Relaxed structures from a DFT study of the reaction C5H13O2Si* → C3H7* + C2H6O2Si* at a full inhibitor layer of trimethoxy(propyl)silane (bound by Si(nPr)(OMe)3 → SiC5H13O2* + CH2O* + ½ H2; 2.0 per nm²) on bare Mo(110)

They can include metastable forms and reference structures, such as a clean host or a free molecule. Learned potentials proposed many of the starting structures, and made any amorphous part.

A slab (C18H45Mo88O9Si3), relaxed in r2SCAN+rVV10 with the first 44 atoms held:
163
Lattice="12.9631 0 0 -6.1003 11.8623 0 0 0 27.5" pbc="T T F"
Mo 6.482 0 6
Mo 9.15 0.539 6
Mo 11.819 1.078 6
Mo 1.525 1.618 6
Mo 4.194 2.157 6
Mo 6.863 2.696 6
Mo 9.532 3.235 6
Mo -0.762 3.774 6
Mo 1.906 4.314 6
Mo 4.575 4.853 6
Mo 7.244 5.392 6
Mo -3.05 5.931 6
Mo -0.381 6.47 6
Mo 2.288 7.01 6
Mo 4.957 7.549 6
Mo 7.625 8.088 6
Mo -2.669 8.627 6
Mo 0 9.166 6
Mo 2.669 9.706 6
Mo 5.338 10.245 6
Mo -4.957 10.784 6
Mo -2.288 11.323 6
Mo 0 0 8.223
Mo 2.669 0.539 8.223
Mo 5.338 1.078 8.223
Mo 8.007 1.618 8.223
Mo 10.676 2.157 8.223
Mo 0.381 2.696 8.223
Mo 3.05 3.235 8.223
Mo 5.719 3.774 8.223
Mo 8.388 4.314 8.223
Mo -1.906 4.853 8.223
Mo 0.763 5.392 8.223
Mo 3.431 5.931 8.223
Mo 6.1 6.47 8.223
Mo 8.769 7.01 8.223
Mo -1.525 7.549 8.223
Mo 1.144 8.088 8.223
Mo 3.813 8.627 8.223
Mo 6.482 9.166 8.223
Mo -3.813 9.706 8.223
Mo -1.144 10.245 8.223
Mo 1.525 10.784 8.223
Mo 4.194 11.323 8.223
Mo 4.194 2.178 10.419
Mo 7.22 5.408 10.435
Mo -0.378 6.483 10.398
Mo 2.666 9.704 10.425
Mo -4.991 10.785 10.442
Mo -2.302 11.313 10.435
Mo 0.401 11.858 10.443
Mo 9.148 0.537 10.504
Mo 11.816 1.068 10.469
Mo 1.52 1.617 10.452
Mo 6.877 2.701 10.477
Mo 9.538 3.212 10.475
Mo -0.762 3.758 10.465
Mo 1.915 4.32 10.458
Mo 4.576 4.855 10.477
Mo 9.906 5.934 10.472
Mo 2.302 7.007 10.458
Mo 4.971 7.553 10.459
Mo 7.639 8.102 10.476
Mo -2.664 8.625 10.456
Mo 0.015 9.184 10.466
Mo 5.325 10.244 10.465
Mo 5.254 1.098 12.474
Mo 0.013 0.01 12.56
Mo 2.661 0.558 12.597
Mo 0.445 2.711 12.635
Mo 3.045 3.22 12.607
Mo 8.408 4.317 12.608
Mo -1.847 4.875 12.62
Mo 0.723 5.422 12.551
Mo 6.123 6.443 12.555
Mo -1.498 7.573 12.605
Mo 1.119 8.097 12.608
Mo 3.849 8.624 12.593
Mo -3.815 9.777 12.58
Mo 4.211 11.303 12.633
Mo 7.984 1.602 12.749
Mo 10.664 2.15 12.685
Mo 5.787 3.818 12.719
Mo 3.472 5.93 12.68
Mo 8.804 6.967 12.676
Mo 6.515 9.154 12.721
Mo -1.191 10.193 12.694
Mo 1.498 10.771 12.685
C 1.535 4.172 14.304
O 2.933 4.459 14.277
O -2.767 7.631 14.273
C -2.539 9.042 14.339
O 0.222 10.583 14.364
C 1.128 9.532 14.495
H 1.01 5.158 14.553
H -3.535 9.547 14.584
H 0.617 8.539 14.657
Si 5.827 1.731 14.787
Si 9.585 3.992 14.81
O 10.325 2.419 14.889
O 5.684 3.422 14.925
O -1.941 4.936 14.86
O 6.359 8.911 14.922
O 7.519 1.505 14.994
Si 4.636 8.957 14.975
H 1.292 3.515 15.15
H -1.912 9.297 15.201
H 3.05 0.96 15.348
H 1.855 9.711 15.288
H 9.047 0.295 15.618
H -0.752 6.42 15.613
H 11.477 0.947 15.713
H 4.518 6.65 15.666
H 2.154 7.361 15.721
H -0.763 2.568 15.775
O 4.305 10.387 15.8
C 11.268 2.004 15.878
C -1.191 5.474 15.937
H 7.711 6.062 15.924
H 8.114 8.53 15.912
C 8.136 0.73 16.02
H 5.97 5.111 16.043
C 7.247 9.187 15.998
H 7.569 10.233 15.957
C 5.384 4.196 16.081
H 4.324 4.44 16.08
H -0.393 4.787 16.231
C 4.232 7.56 16.203
C 4.978 1.003 16.31
C 3.468 1.248 16.325
H -0.932 11.786 16.271
H 1.372 11.789 16.344
H 3.259 2.319 16.424
C 8.833 4.316 16.513
H 9.278 6.44 16.547
H 7.961 3.665 16.632
C 2.768 7.448 16.625
C 8.421 5.779 16.711
H -1.837 5.654 16.798
H 8.371 1.378 16.872
H 10.851 2.153 16.879
H 6.746 8.993 16.949
H 5.64 3.636 16.983
H 2.639 5.316 16.997
H 4.88 7.603 17.092
H 2.447 8.37 17.126
H 5.435 1.368 17.24
C 4.461 10.594 17.191
H 9.544 4.023 17.298
H -3.195 11.261 17.298
C 2.741 0.474 17.417
H 1.663 0.654 17.382
H 5.426 11.066 17.409
C 2.472 6.256 17.529
H 3.669 11.257 17.547
H 4.399 9.658 17.755
H 1.433 6.263 17.871
C 7.828 6.044 18.089
H 7.538 7.09 18.21
H 6.941 5.429 18.263
H 3.099 0.755 18.411
H 3.114 6.257 18.415
H 8.549 5.806 18.876
